Relaxed surfaces of CdMg3S4 (R-3m)

Miller indices refer to the conventional cell with roughly a = 3.7 Å, c = 36.3 Å. A slab's termination, or an adsorbate's site, needn't be the most stable one. Unless it was free, the lattice is the bulk crystal's, which may come from another functional.

A (01-18) slab (4 Cd, 12 Mg and 16 S atoms), relaxed in r2SCAN:
32
Lattice="3.7254 0 0 0 14.9233 0 0 0 22.416" pbc="T T F"
S 0 3.683 7.085
S 0 7.599 7.184
S 0 11.246 7.245
S 0 14.912 7.226
Cd 1.863 5.652 7.282
Mg 1.863 1.818 7.392
Mg 1.863 9.425 7.424
Mg 1.863 13.079 7.447
Cd 0 3.765 9.772
Mg 0 7.539 9.809
Mg 0 14.906 9.845
S 1.863 1.805 9.894
S 1.863 5.727 9.935
S 1.863 9.383 9.93
Mg 0 11.229 9.852
S 1.863 13.064 9.947
S 0 3.861 12.522
S 0 7.525 12.469
S 0 11.207 12.486
S 0 14.862 12.481
Cd 1.863 1.901 12.644
Mg 1.863 5.684 12.571
Mg 1.863 9.361 12.564
Mg 1.863 13.05 12.607
Mg 0 3.848 15.024
Mg 0 7.511 14.969
Mg 0 11.164 14.992
Cd 0 0.015 15.134
S 1.863 5.677 15.191
S 1.863 9.344 15.171
S 1.863 12.991 15.232
S 1.863 1.983 15.331

A (0 1 -1 11) slab (10 Cd, 30 Mg and 40 S atoms), relaxed in r2SCAN with the first 32 atoms held:
80
Lattice="7.4509 0 0 1.8627 16.9891 0 0 0 25.9582" pbc="T T F"
Mg 3.725 16.769 10.833
Mg 7.451 16.769 10.833
S 3.725 1.588 11.088
S 7.451 1.588 11.088
Cd 1.863 3.51 11.455
Cd 5.588 3.51 11.455
S 3.725 5.432 11.821
S 7.451 5.432 11.821
Mg 1.863 7.24 12.077
Mg 5.588 7.24 12.077
S 3.725 9.061 12.345
S 7.451 9.061 12.345
Mg 1.863 10.881 12.613
Mg 5.588 10.881 12.613
S 3.725 12.701 12.88
S 7.451 12.701 12.88
Mg 1.863 14.522 13.149
Mg 5.588 14.522 13.149
S 3.725 16.33 13.404
S 7.451 16.33 13.404
Cd 3.725 1.263 13.77
Cd 7.451 1.263 13.77
S 1.863 3.185 14.137
S 5.588 3.185 14.137
Mg 3.725 4.993 14.392
Mg 7.451 4.993 14.392
S 1.863 6.814 14.661
S 5.588 6.814 14.661
Mg 3.725 8.634 14.928
Mg 7.451 8.634 14.928
S 1.863 10.455 15.196
S 5.588 10.455 15.196
S 7.451 10.31 6.947
Mg 1.612 11.974 7.599
Mg 5.839 11.975 7.6
S 3.725 13.397 7.602
S 7.452 13.843 7.727
S 1.863 0.181 8.206
S 5.587 0.298 8.235
Mg 1.869 15.468 8.166
Mg 5.582 15.468 8.166
Mg 3.743 2.064 8.656
Mg 7.435 2.061 8.655
S 1.862 3.834 8.7
S 5.595 3.909 8.707
Cd 3.726 5.763 9.158
Cd 7.452 5.769 9.191
Mg 7.447 9.423 9.257
S 1.881 7.633 9.423
S 5.566 7.66 9.437
Mg 3.726 9.347 9.902
S 1.892 11.247 9.995
S 5.563 11.259 9.999
Mg 3.725 13.061 10.219
Mg 7.449 13.133 10.332
S 1.874 14.92 10.595
S 5.576 14.924 10.596
Mg 3.727 12.265 15.513
Mg 7.449 12.33 15.573
S 1.846 14.123 15.77
S 5.596 14.111 15.765
Cd 7.454 16.088 16.005
S 3.76 0.941 16.509
S 7.43 0.97 16.518
Mg 1.866 2.768 16.578
Mg 5.587 2.78 16.599
Cd 3.725 16.079 16.6
S 3.721 4.526 17.016
S 7.452 4.586 17.025
Mg 1.874 6.343 17.097
Mg 5.577 6.342 17.097
S 3.726 8.068 17.536
S 7.45 8.218 17.568
Mg 1.897 9.864 17.619
Mg 5.552 9.864 17.619
S 3.724 11.478 18.111
S 7.45 11.946 18.232
Cd 2.022 13.465 18.381
Cd 5.425 13.467 18.376
S 3.723 15.157 19.033

A (01-15) slab (8 Cd, 24 Mg and 32 S atoms), relaxed in r2SCAN with the first 22 atoms held:
64
Lattice="7.4509 0 0 1.8627 13.3266 0 0 0 26.1881" pbc="T T F"
Mg 3.725 5.708 11.179
Mg 7.451 5.708 11.179
S 1.863 3.907 11.561
S 5.588 3.907 11.561
Mg 3.725 2.107 11.942
Mg 7.451 2.107 11.942
S 1.863 0.307 12.324
S 5.588 0.307 12.324
Mg 1.863 11.833 12.705
Mg 5.588 11.833 12.705
S 3.725 10.049 13.094
S 7.451 10.049 13.094
Cd 1.863 8.119 13.418
Cd 5.588 8.119 13.418
S 3.725 6.19 13.743
S 7.451 6.19 13.743
Mg 1.863 4.406 14.132
Mg 5.588 4.406 14.132
S 3.725 2.605 14.513
S 7.451 2.605 14.513
Mg 1.863 0.805 14.894
Mg 5.588 0.805 14.894
S 7.454 12.257 6.944
Cd 1.692 10.544 7.477
Cd 5.762 10.546 7.475
S 3.729 9.07 7.593
S 7.452 8.471 7.744
Mg 1.782 6.844 8.405
Mg 5.66 6.85 8.401
S 3.724 5.236 8.546
S 7.443 5.051 8.606
Mg 5.597 3.341 9.148
Mg 1.856 3.359 9.128
S 3.708 1.629 9.321
S 7.474 1.574 9.339
Mg 7.455 13.119 9.366
Mg 3.726 13.232 9.897
S 1.883 11.375 10.102
S 5.566 11.4 10.093
Cd 3.727 9.46 10.302
Cd 7.452 9.437 10.388
S 1.872 7.518 10.791
S 5.577 7.529 10.787
S 1.851 12.318 15.237
S 5.602 12.308 15.24
Mg 3.721 10.527 15.616
Mg 7.454 10.46 15.734
S 1.846 8.699 16.108
S 5.62 8.675 16.119
Cd 7.446 6.71 16.3
S 5.599 4.849 16.792
S 1.843 4.906 16.778
Mg 3.709 3.117 16.934
Mg 7.467 3.116 16.97
Cd 3.732 6.713 17.141
S 5.588 1.323 17.499
S 1.868 1.41 17.463
Mg 5.605 12.95 17.643
Mg 1.849 12.95 17.641
S 3.727 11.368 18.178
S 7.453 10.975 18.349
Mg 2.107 9.534 18.438
Mg 5.349 9.536 18.442
S 3.728 7.952 19.332
